Relaxed structures from a DFT study of interstitial B at the coincidence interface of C54 TiSi2(001) with Ti-terminated TiN(111)

They can include metastable forms and reference structures, such as a clean host or a free molecule. Learned potentials proposed many of the starting structures, and made any amorphous part.

A slab (N57Si84Ti118, net moment 9 μB), relaxed in r2SCAN with the first 59 atoms held:
259
Lattice="11.873 4.1324 0 2.3153 12.3972 0 0 0 33.44" pbc="T T F"
N 5.993 2.881 12.629
N 10.833 10.036 12.637
N 9.554 12.662 12.638
N 11.152 15.067 12.637
N 1.489 0.721 12.671
N 3.136 3.07 12.661
N 10.489 5.062 12.72
N 7.623 5.269 12.656
N 4.684 5.479 12.679
N 1.853 5.725 12.714
N 12.097 7.457 12.729
N 9.222 7.666 12.7
N 6.315 7.886 12.724
N 3.45 8.088 12.681
N 7.937 10.29 12.687
N 5.061 10.464 12.736
N 2.166 10.709 12.698
N 12.441 12.46 12.67
N 6.671 12.865 12.661
Ti 6.109 4.567 13.722
Ti 10.93 11.698 13.731
Ti 4.564 2.109 13.843
Ti 7.717 6.919 13.849
Ti 9.324 9.356 13.83
Ti 5.141 12.143 13.834
Ti 1.655 2.391 13.873
Ti 8.968 4.285 13.901
Ti 3.227 4.673 13.916
Ti 4.81 7.104 13.888
Ti 1.941 7.447 13.91
Ti 12.232 9.164 13.885
Ti 3.497 9.743 13.884
Ti 8.077 11.992 13.892
Ti 2.341 12.381 13.874
Ti 12.467 14.15 13.855
Ti 9.672 14.332 13.866
Ti 10.572 6.721 13.986
Ti 6.492 9.552 13.988
Si 6.182 6.657 16.047
Si 10.833 9.557 16.049
Si 13.532 13.508 16.039
Si 8.488 13.602 16.032
Si 1.203 1.204 16.094
Si 3.486 2.709 16.054
Si 8.522 5.519 16.061
Si 8.543 10.79 16.062
Si 3.856 11.013 16.078
Si 10.798 15.091 16.07
Ti 6.071 3.892 16.218
Si 3.765 5.577 16.19
Si 1.316 6.602 16.196
Ti 10.915 12.4 16.217
Ti 1.279 3.96 16.28
Ti 10.782 3.991 16.3
Ti 3.899 8.213 16.301
Ti 8.494 8.15 16.286
Ti 6.212 12.269 16.264
Si 6.184 9.599 16.443
Si 10.831 6.714 16.457
Ti 4.488 2.155 6.504
Ti 1.608 2.373 6.511
Ti 8.991 4.333 6.507
Ti 6.106 4.551 6.503
Ti 3.222 4.767 6.507
Ti 10.603 6.722 6.513
Ti 7.722 6.941 6.51
Ti 4.84 7.161 6.512
Ti 1.958 7.377 6.51
Ti 12.215 9.114 6.511
Ti 9.335 9.328 6.511
Ti 6.455 9.548 6.514
Ti 3.575 9.77 6.515
Ti 10.95 11.723 6.502
Ti 8.069 11.939 6.505
Ti 5.189 12.158 6.512
Ti 2.312 12.38 6.511
Ti 12.569 14.12 6.505
Ti 9.687 14.336 6.499
N 2.988 1.429 7.669
N 7.487 3.607 7.662
N 4.602 3.824 7.663
N 1.723 4.041 7.671
N 11.983 5.781 7.675
N 9.105 5.998 7.674
N 6.219 6.217 7.67
N 3.337 6.436 7.67
N 10.717 8.386 7.674
N 7.835 8.604 7.674
N 4.955 8.823 7.676
N 2.077 9.044 7.672
N 12.332 10.782 7.669
N 9.449 10.995 7.667
N 6.569 11.213 7.671
N 3.691 11.435 7.677
N 11.066 13.393 7.661
N 8.183 13.608 7.662
N 12.685 15.787 7.67
Ti 1.488 0.704 8.904
Ti 5.984 2.88 8.884
Ti 3.102 3.097 8.897
Ti 10.485 5.057 8.91
Ti 7.602 5.276 8.893
Ti 4.717 5.49 8.892
Ti 1.841 5.707 8.904
Ti 12.099 7.447 8.909
Ti 9.216 7.665 8.908
Ti 6.334 7.882 8.91
Ti 3.455 8.1 8.91
Ti 10.832 10.054 8.895
Ti 7.947 10.27 8.903
Ti 5.069 10.488 8.909
Ti 2.19 10.711 8.903
Ti 12.447 12.45 8.89
Ti 9.564 12.664 8.885
Ti 6.682 12.879 8.895
Ti 11.183 15.062 8.893
N 4.486 2.15 10.164
N 1.604 2.374 10.188
N 8.989 4.336 10.173
N 6.1 4.553 10.16
N 3.214 4.766 10.177
N 10.604 6.72 10.19
N 7.723 6.94 10.186
N 4.831 7.161 10.185
N 1.955 7.378 10.178
N 12.216 9.111 10.184
N 9.33 9.321 10.183
N 6.448 9.542 10.194
N 3.571 9.765 10.191
N 10.947 11.72 10.165
N 8.058 11.936 10.171
N 5.184 12.153 10.183
N 12.565 14.125 10.173
N 9.678 14.332 10.156
N 14.18 16.515 10.19
Ti 7.493 3.609 11.426
Ti 4.593 3.826 11.432
Ti 6.208 6.224 11.443
Ti 12.337 10.777 11.444
Ti 9.438 10.984 11.431
Ti 11.062 13.397 11.428
Ti 8.186 13.605 11.437
Ti 2.983 1.427 11.451
Ti 1.724 4.044 11.482
Ti 11.985 5.787 11.489
Ti 9.107 5.997 11.475
Ti 3.337 6.426 11.472
Ti 10.722 8.378 11.473
Ti 7.82 8.6 11.484
Ti 4.952 8.829 11.498
Ti 2.057 9.044 11.457
Ti 6.563 11.204 11.478
Ti 3.681 11.436 11.461
Ti 12.684 15.79 11.473
Ti 4.932 1.941 18.236
Ti 12.07 14.344 18.238
Si 7.369 3.344 18.293
Si 2.592 3.354 18.337
Si 4.872 4.686 18.31
Ti 7.312 6.074 18.321
Si 2.539 8.794 18.337
Ti 9.691 10.207 18.314
Si 2.579 11.589 18.323
Si 12.117 11.6 18.307
Si 9.623 12.949 18.289
Si 4.858 12.964 18.303
Si 9.64 4.723 18.386
Ti 2.557 6.072 18.389
Ti 12.093 6.056 18.426
Si 4.993 7.455 18.403
Si 9.686 7.469 18.432
Si 7.312 8.81 18.421
Si 12.009 8.812 18.394
Ti 4.901 10.229 18.406
Si 7.354 11.558 18.359
Si 4.995 3.32 20.439
Si 7.247 12.96 20.441
Si 12.006 12.965 20.434
Ti 9.651 14.345 20.444
Si 0.165 0.52 20.516
Ti 2.57 1.946 20.477
Si 2.532 4.679 20.501
Si 7.273 4.664 20.475
Ti 4.941 6.049 20.497
Ti 9.689 6.067 20.534
Si 7.341 7.445 20.514
Si 2.589 7.469 20.492
Si 12.095 7.476 20.518
Si 4.908 8.806 20.5
Si 9.657 8.838 20.513
Ti 2.547 10.206 20.477
Ti 7.313 10.213 20.514
Ti 12.066 10.226 20.489
Si 4.955 11.634 20.495
Si 9.723 11.623 20.454
Si 12.066 15.72 20.454
Si 1.361 2.624 22.642
Si 6.122 2.629 22.61
Ti 3.773 4.004 22.604
Ti 8.529 4.013 22.602
Si 1.403 5.384 22.635
Si 6.179 5.39 22.629
Si 10.943 5.391 22.631
Si 3.708 6.748 22.592
Si 8.464 6.759 22.643
Ti 6.112 8.134 22.626
Ti 10.872 8.138 22.632
Si 3.76 9.525 22.597
Si 8.519 9.52 22.648
Si 6.067 10.89 22.596
Si 10.819 10.881 22.579
Ti 3.732 12.28 22.628
Ti 8.475 12.277 22.592
Ti 13.224 12.277 22.601
Si 6.138 13.672 22.573
Si 10.883 13.669 22.559
Si 13.19 15.025 22.612
Si 3.795 2.605 24.72
Si 3.734 5.408 24.725
Si 8.536 5.391 24.75
Ti 3.722 8.128 24.726
Si 6.117 9.561 24.737
Si 10.842 9.559 24.734
Si 3.716 10.857 24.739
Ti 6.118 12.288 24.712
Ti 10.856 12.276 24.698
Si 8.55 13.652 24.741
Si 13.286 13.662 24.745
Si 10.865 14.99 24.711
Si 1.469 1.247 24.771
Ti 1.376 4.006 24.838
Ti 6.151 4.012 24.824
Ti 10.919 4.013 24.796
Si 10.876 6.743 24.758
Si 1.296 6.771 24.752
Si 6.061 6.765 24.766
Ti 8.482 8.131 24.826
Si 8.421 10.898 24.757
Si 7.541 3.204 26.85
Ti 7.278 6.071 26.842
Ti 5.062 1.964 26.854
Si 2.785 3.194 26.865
Si 4.753 4.818 26.872
Si 9.568 4.754 26.897
Ti 2.472 6.055 26.854
Ti 12.144 6.077 26.857
Si 9.868 7.37 26.903
Si 4.9 7.475 26.918
Si 2.537 8.765 26.884
Si 7.115 8.86 26.856
Si 11.861 8.961 26.876
Ti 4.906 10.204 26.913
Ti 9.591 10.198 26.881
Si 2.699 11.585 26.853
Si 7.258 11.658 26.901
Si 11.972 11.657 26.917
Si 4.98 12.914 26.928
Si 9.737 12.896 26.909
Ti 12.111 14.351 26.877

A slab (BN57Si84Ti118, net moment 9.9 μB), relaxed in r2SCAN with the first 59 atoms held:
260
Lattice="11.873 4.1324 0 2.3153 12.3972 0 0 0 33.44" pbc="T T F"
N 5.993 2.881 12.629
N 10.833 10.036 12.637
N 9.554 12.662 12.638
N 11.152 15.067 12.637
N 1.489 0.721 12.671
N 3.136 3.07 12.661
N 10.489 5.062 12.72
N 7.623 5.269 12.656
N 4.684 5.479 12.679
N 1.853 5.725 12.714
N 12.097 7.457 12.729
N 9.222 7.666 12.7
N 6.315 7.886 12.724
N 3.45 8.088 12.681
N 7.937 10.29 12.687
N 5.061 10.464 12.736
N 2.166 10.709 12.698
N 12.441 12.46 12.67
N 6.671 12.865 12.661
Ti 6.109 4.567 13.722
Ti 10.93 11.698 13.731
Ti 4.564 2.109 13.843
Ti 7.717 6.919 13.849
Ti 9.324 9.356 13.83
Ti 5.141 12.143 13.834
Ti 1.655 2.391 13.873
Ti 8.968 4.285 13.901
Ti 3.227 4.673 13.916
Ti 4.81 7.104 13.888
Ti 1.941 7.447 13.91
Ti 12.232 9.164 13.885
Ti 3.497 9.743 13.884
Ti 8.077 11.992 13.892
Ti 2.341 12.381 13.874
Ti 12.467 14.15 13.855
Ti 9.672 14.332 13.866
Ti 10.572 6.721 13.986
Ti 6.492 9.552 13.988
Si 6.182 6.657 16.047
Si 10.833 9.557 16.049
Si 13.532 13.508 16.039
Si 8.488 13.602 16.032
Si 1.203 1.204 16.094
Si 3.486 2.709 16.054
Si 8.522 5.519 16.061
Si 8.543 10.79 16.062
Si 3.856 11.013 16.078
Si 10.798 15.091 16.07
Ti 6.071 3.892 16.218
Si 3.765 5.577 16.19
Si 1.316 6.602 16.196
Ti 10.915 12.4 16.217
Ti 1.279 3.96 16.28
Ti 10.782 3.991 16.3
Ti 3.899 8.213 16.301
Ti 8.494 8.15 16.286
Ti 6.212 12.269 16.264
Si 6.184 9.599 16.443
Si 10.831 6.714 16.457
Ti 4.488 2.155 6.504
Ti 1.608 2.373 6.511
Ti 8.991 4.333 6.507
Ti 6.106 4.551 6.503
Ti 3.222 4.767 6.507
Ti 10.603 6.722 6.513
Ti 7.722 6.941 6.51
Ti 4.84 7.161 6.512
Ti 1.958 7.377 6.51
Ti 12.215 9.114 6.511
Ti 9.335 9.328 6.511
Ti 6.455 9.549 6.514
Ti 3.575 9.77 6.515
Ti 10.95 11.723 6.502
Ti 8.069 11.939 6.505
Ti 5.189 12.158 6.512
Ti 2.312 12.38 6.511
Ti 12.569 14.12 6.505
Ti 9.687 14.336 6.499
N 2.988 1.429 7.669
N 7.487 3.607 7.662
N 4.602 3.824 7.663
N 1.723 4.041 7.671
N 11.983 5.781 7.675
N 9.105 5.998 7.674
N 6.219 6.217 7.67
N 3.337 6.436 7.67
N 10.717 8.387 7.674
N 7.835 8.604 7.674
N 4.955 8.823 7.676
N 2.077 9.044 7.673
N 12.332 10.782 7.669
N 9.449 10.995 7.667
N 6.569 11.213 7.671
N 3.691 11.435 7.677
N 11.066 13.393 7.661
N 8.183 13.608 7.662
N 12.685 15.787 7.67
Ti 1.488 0.704 8.904
Ti 5.985 2.88 8.884
Ti 3.102 3.097 8.897
Ti 10.485 5.057 8.91
Ti 7.602 5.276 8.893
Ti 4.717 5.49 8.892
Ti 1.841 5.707 8.904
Ti 12.099 7.447 8.909
Ti 9.216 7.665 8.908
Ti 6.334 7.882 8.91
Ti 3.455 8.1 8.91
Ti 10.832 10.054 8.895
Ti 7.947 10.27 8.903
Ti 5.069 10.488 8.909
Ti 2.19 10.711 8.903
Ti 12.447 12.45 8.89
Ti 9.564 12.664 8.885
Ti 6.682 12.879 8.895
Ti 11.184 15.062 8.893
N 4.486 2.15 10.164
N 1.604 2.374 10.187
N 8.989 4.336 10.173
N 6.1 4.553 10.16
N 3.214 4.766 10.177
N 10.604 6.72 10.19
N 7.723 6.94 10.186
N 4.831 7.161 10.185
N 1.955 7.378 10.178
N 12.216 9.111 10.184
N 9.33 9.321 10.183
N 6.448 9.542 10.194
N 3.571 9.765 10.191
N 10.947 11.72 10.165
N 8.058 11.936 10.171
N 5.184 12.152 10.183
N 12.565 14.125 10.172
N 9.678 14.332 10.156
N 14.18 16.515 10.19
Ti 7.493 3.609 11.425
Ti 4.593 3.826 11.432
Ti 6.208 6.224 11.443
Ti 12.336 10.777 11.444
Ti 9.438 10.984 11.431
Ti 11.062 13.396 11.428
Ti 8.186 13.605 11.437
Ti 2.983 1.427 11.451
Ti 1.724 4.044 11.482
Ti 11.985 5.787 11.489
Ti 9.107 5.997 11.474
Ti 3.337 6.426 11.472
Ti 10.722 8.378 11.473
Ti 7.82 8.6 11.484
Ti 4.952 8.828 11.498
Ti 2.057 9.044 11.457
Ti 6.563 11.204 11.478
Ti 3.681 11.436 11.461
Ti 12.684 15.79 11.474
Ti 4.931 1.943 18.234
Ti 12.067 14.342 18.235
Si 7.37 3.347 18.29
Si 2.593 3.357 18.34
Si 4.873 4.691 18.312
Ti 7.312 6.074 18.314
Si 2.538 8.794 18.339
Ti 9.691 10.205 18.312
Si 2.578 11.586 18.325
Si 12.116 11.598 18.309
Si 9.62 12.947 18.285
Si 4.858 12.965 18.305
Si 9.637 4.723 18.385
Ti 2.557 6.073 18.393
Ti 12.092 6.054 18.429
Si 4.995 7.454 18.406
Si 9.686 7.466 18.433
Si 7.311 8.806 18.42
Si 12.009 8.81 18.398
Ti 4.901 10.229 18.407
Si 7.353 11.556 18.356
Si 4.988 3.321 20.438
Si 9.725 11.622 20.447
Si 7.242 12.96 20.433
Si 12.007 12.963 20.435
Ti 9.651 14.346 20.434
Si 12.067 15.72 20.444
Si 0.162 0.516 20.519
Ti 2.566 1.946 20.481
Si 2.527 4.68 20.511
Si 7.267 4.667 20.464
Ti 4.932 6.053 20.508
Ti 9.693 6.064 20.537
Si 7.345 7.441 20.508
Si 2.594 7.471 20.503
Si 12.099 7.475 20.524
Si 4.905 8.804 20.5
Si 9.661 8.837 20.513
Ti 2.549 10.203 20.484
Ti 7.313 10.211 20.509
Ti 12.068 10.226 20.493
Si 4.954 11.634 20.499
Si 10.872 13.674 22.549
Si 6.119 2.627 22.594
Ti 3.771 4.006 22.609
Ti 8.529 4.014 22.587
Si 6.181 5.39 22.618
Si 10.941 5.389 22.646
Si 3.708 6.761 22.631
Si 8.467 6.755 22.643
Ti 6.115 8.132 22.617
Ti 10.874 8.139 22.636
Si 3.744 9.511 22.63
Si 8.518 9.517 22.642
Si 6.071 10.878 22.589
Si 10.813 10.881 22.576
Ti 3.725 12.282 22.638
Ti 8.472 12.275 22.574
Ti 13.223 12.269 22.609
Si 6.138 13.667 22.571
Si 13.205 15.037 22.614
Si 1.361 2.619 22.662
Si 1.407 5.394 22.653
Si 3.803 2.596 24.713
Si 3.741 5.403 24.743
Si 8.566 5.372 24.738
Si 6.071 6.761 24.742
Si 6.106 9.537 24.727
Si 10.835 9.561 24.73
Si 3.815 10.874 24.688
Si 8.416 10.917 24.737
Ti 6.104 12.272 24.708
Ti 10.852 12.284 24.694
Si 8.544 13.64 24.72
Si 13.147 13.669 24.67
Si 10.848 15.008 24.698
Si 1.479 1.246 24.829
Ti 1.381 4.011 24.844
Ti 6.154 4.011 24.807
Ti 10.941 4.006 24.81
Si 10.896 6.739 24.764
Si 1.285 6.775 24.81
Ti 3.699 8.136 24.811
Ti 8.482 8.132 24.833
B 2.539 10.2 26.181
Ti 5.087 1.97 26.846
Si 7.524 3.22 26.836
Ti 7.319 6.069 26.811
Si 2.799 3.109 26.866
Si 4.752 4.748 26.875
Si 9.566 4.7 26.913
Ti 2.471 6.003 26.874
Ti 12.168 6.141 26.893
Si 5.07 7.436 26.914
Si 9.892 7.395 26.889
Si 7.114 8.925 26.862
Si 11.842 9.04 26.881
Ti 4.87 10.201 26.883
Ti 9.555 10.186 26.86
Si 7.287 11.673 26.884
Si 9.671 12.88 26.871
Ti 12.082 14.342 26.863
Si 11.893 11.675 26.983
Si 5.069 12.872 26.999
Si 2.945 8.478 27.387
Si 14.002 16.059 27.385

A slab (N57Si84Ti118, net moment 9 μB), relaxed in r2SCAN with the first 59 atoms held:
259
Lattice="11.873 4.1324 0 2.3153 12.3972 0 0 0 33.44" pbc="T T F"
N 5.993 2.881 12.629
N 10.833 10.036 12.637
N 9.554 12.662 12.638
N 11.152 15.067 12.637
N 1.489 0.721 12.671
N 3.136 3.07 12.661
N 10.489 5.062 12.72
N 7.623 5.269 12.656
N 4.684 5.479 12.679
N 1.853 5.725 12.714
N 12.097 7.457 12.729
N 9.222 7.666 12.7
N 6.315 7.886 12.724
N 3.45 8.088 12.681
N 7.937 10.29 12.687
N 5.061 10.464 12.736
N 2.166 10.709 12.698
N 12.441 12.46 12.67
N 6.671 12.865 12.661
Ti 6.109 4.567 13.722
Ti 10.93 11.698 13.731
Ti 4.564 2.109 13.843
Ti 7.717 6.919 13.849
Ti 9.324 9.356 13.83
Ti 5.141 12.143 13.834
Ti 1.655 2.391 13.873
Ti 8.968 4.285 13.901
Ti 3.227 4.673 13.916
Ti 4.81 7.104 13.888
Ti 1.941 7.447 13.91
Ti 12.232 9.164 13.885
Ti 3.497 9.743 13.884
Ti 8.077 11.992 13.892
Ti 2.341 12.381 13.874
Ti 12.467 14.15 13.855
Ti 9.672 14.332 13.866
Ti 10.572 6.721 13.986
Ti 6.492 9.552 13.988
Si 6.182 6.657 16.047
Si 10.833 9.557 16.049
Si 13.532 13.508 16.039
Si 8.488 13.602 16.032
Si 1.203 1.204 16.094
Si 3.486 2.709 16.054
Si 8.522 5.519 16.061
Si 8.543 10.79 16.062
Si 3.856 11.013 16.078
Si 10.798 15.091 16.07
Ti 6.071 3.892 16.218
Si 3.765 5.577 16.19
Si 1.316 6.602 16.196
Ti 10.915 12.4 16.217
Ti 1.279 3.96 16.28
Ti 10.782 3.991 16.3
Ti 3.899 8.213 16.301
Ti 8.494 8.15 16.286
Ti 6.212 12.269 16.264
Si 6.184 9.599 16.443
Si 10.831 6.714 16.457
Ti 4.488 2.155 6.504
Ti 1.608 2.373 6.511
Ti 8.991 4.333 6.507
Ti 6.106 4.551 6.503
Ti 3.222 4.767 6.507
Ti 10.603 6.722 6.513
Ti 7.722 6.941 6.51
Ti 4.84 7.161 6.512
Ti 1.958 7.377 6.51
Ti 12.215 9.114 6.511
Ti 9.335 9.328 6.511
Ti 6.455 9.548 6.514
Ti 3.575 9.77 6.515
Ti 10.95 11.723 6.502
Ti 8.069 11.939 6.505
Ti 5.189 12.158 6.512
Ti 2.312 12.38 6.511
Ti 12.569 14.12 6.505
Ti 9.687 14.336 6.499
N 2.988 1.429 7.669
N 7.487 3.607 7.662
N 4.602 3.824 7.663
N 1.723 4.041 7.671
N 11.983 5.781 7.675
N 9.105 5.998 7.674
N 6.219 6.217 7.67
N 3.337 6.436 7.67
N 10.717 8.386 7.674
N 7.835 8.604 7.674
N 4.955 8.823 7.676
N 2.077 9.044 7.673
N 12.332 10.782 7.669
N 9.449 10.995 7.667
N 6.569 11.213 7.671
N 3.691 11.435 7.677
N 11.066 13.393 7.661
N 8.183 13.608 7.662
N 12.685 15.787 7.67
Ti 1.488 0.704 8.904
Ti 5.984 2.88 8.884
Ti 3.102 3.097 8.897
Ti 10.485 5.057 8.91
Ti 7.602 5.276 8.893
Ti 4.717 5.49 8.892
Ti 1.841 5.707 8.904
Ti 12.099 7.447 8.909
Ti 9.216 7.665 8.908
Ti 6.334 7.882 8.91
Ti 3.455 8.1 8.91
Ti 10.832 10.054 8.895
Ti 7.947 10.27 8.903
Ti 5.069 10.488 8.909
Ti 2.19 10.711 8.903
Ti 12.447 12.45 8.89
Ti 9.564 12.664 8.885
Ti 6.682 12.879 8.895
Ti 11.183 15.062 8.893
N 4.486 2.15 10.164
N 1.604 2.374 10.188
N 8.989 4.336 10.173
N 6.1 4.553 10.16
N 3.214 4.766 10.177
N 10.604 6.72 10.19
N 7.723 6.94 10.186
N 4.831 7.161 10.185
N 1.955 7.378 10.178
N 12.216 9.111 10.184
N 9.33 9.321 10.183
N 6.448 9.542 10.194
N 3.571 9.766 10.191
N 10.947 11.72 10.165
N 8.058 11.936 10.171
N 5.184 12.152 10.183
N 12.565 14.125 10.172
N 9.678 14.332 10.156
N 14.18 16.515 10.19
Ti 7.493 3.609 11.425
Ti 4.593 3.826 11.432
Ti 6.208 6.224 11.443
Ti 12.336 10.777 11.444
Ti 9.438 10.984 11.431
Ti 11.062 13.397 11.429
Ti 8.186 13.605 11.437
Ti 2.983 1.427 11.451
Ti 1.724 4.044 11.482
Ti 11.985 5.787 11.489
Ti 9.107 5.997 11.475
Ti 3.337 6.426 11.472
Ti 10.722 8.378 11.473
Ti 7.82 8.6 11.484
Ti 4.952 8.829 11.498
Ti 2.057 9.044 11.457
Ti 6.563 11.204 11.478
Ti 3.681 11.436 11.461
Ti 12.684 15.79 11.473
Ti 4.931 1.941 18.237
Ti 12.068 14.342 18.235
Si 7.368 3.345 18.291
Si 2.593 3.356 18.337
Si 4.874 4.688 18.311
Ti 7.313 6.076 18.32
Si 2.537 8.792 18.337
Ti 9.691 10.207 18.314
Si 2.576 11.587 18.323
Si 12.117 11.599 18.307
Si 9.62 12.947 18.287
Si 4.858 12.963 18.304
Si 9.643 4.726 18.38
Ti 2.558 6.073 18.39
Ti 12.094 6.056 18.424
Si 4.995 7.456 18.408
Si 9.686 7.473 18.43
Si 7.311 8.81 18.423
Si 12.009 8.814 18.394
Ti 4.899 10.227 18.409
Si 7.353 11.555 18.36
Si 4.992 3.321 20.437
Si 7.245 12.958 20.439
Si 12.007 12.963 20.43
Ti 9.651 14.343 20.438
Si 12.061 15.72 20.442
Si 0.168 0.519 20.509
Ti 2.568 1.947 20.476
Si 2.531 4.681 20.504
Si 7.272 4.665 20.468
Ti 4.936 6.052 20.504
Ti 9.685 6.071 20.526
Si 7.34 7.446 20.517
Si 2.592 7.467 20.5
Si 12.094 7.477 20.514
Si 4.904 8.806 20.511
Si 9.654 8.839 20.515
Ti 2.555 10.2 20.478
Ti 7.311 10.212 20.518
Ti 12.065 10.227 20.489
Si 4.956 11.632 20.499
Si 9.721 11.623 20.455
Si 1.367 2.631 22.645
Si 6.12 2.624 22.594
Ti 3.775 4.009 22.604
Ti 8.533 4.015 22.595
Si 1.411 5.391 22.632
Si 6.183 5.391 22.611
Si 10.94 5.407 22.603
Si 3.706 6.761 22.621
Ti 6.116 8.135 22.632
Ti 10.876 8.143 22.63
Si 3.759 9.521 22.636
Si 6.058 10.88 22.599
Si 10.814 10.878 22.579
Ti 3.722 12.275 22.631
Ti 8.47 12.273 22.591
Ti 13.215 12.273 22.599
Si 6.131 13.665 22.573
Si 10.875 13.662 22.558
Si 13.189 15.023 22.575
Si 8.47 6.758 22.655
Si 8.516 9.516 22.657
Si 3.795 2.596 24.716
Ti 10.918 4.015 24.716
Si 3.773 5.395 24.739
Si 10.91 6.735 24.745
Si 6.085 9.554 24.743
Si 10.847 9.553 24.736
Ti 6.096 12.277 24.712
Ti 10.838 12.269 24.702
Si 8.533 13.662 24.736
Si 13.232 13.69 24.714
Si 10.829 14.99 24.709
Si 1.47 1.256 24.773
Ti 1.392 4.02 24.837
Ti 6.157 4.012 24.786
Si 8.583 5.371 24.76
Si 6.115 6.738 24.751
Si 1.299 6.777 24.752
Ti 3.723 8.128 24.812
Si 3.665 10.885 24.771
Si 8.408 10.908 24.757
Ti 8.49 8.135 24.852
Si 7.509 3.312 26.83
Ti 2.513 6.077 26.83
Ti 7.38 6.071 26.847
Si 2.353 8.856 26.837
Ti 5.051 1.96 26.873
Si 2.787 3.195 26.856
Si 9.764 4.649 26.92
Si 4.8 4.761 26.89
Ti 12.171 6.093 26.879
Si 9.898 7.329 26.883
Si 5.099 7.366 26.899
Si 7.096 8.951 26.879
Si 11.863 8.963 26.88
Ti 4.834 10.196 26.893
Ti 9.583 10.192 26.864
Si 11.993 11.623 26.911
Si 2.496 11.655 26.908
Si 7.227 11.66 26.921
Si 4.988 12.892 26.932
Si 9.673 12.894 26.876
Ti 12.022 14.336 26.892
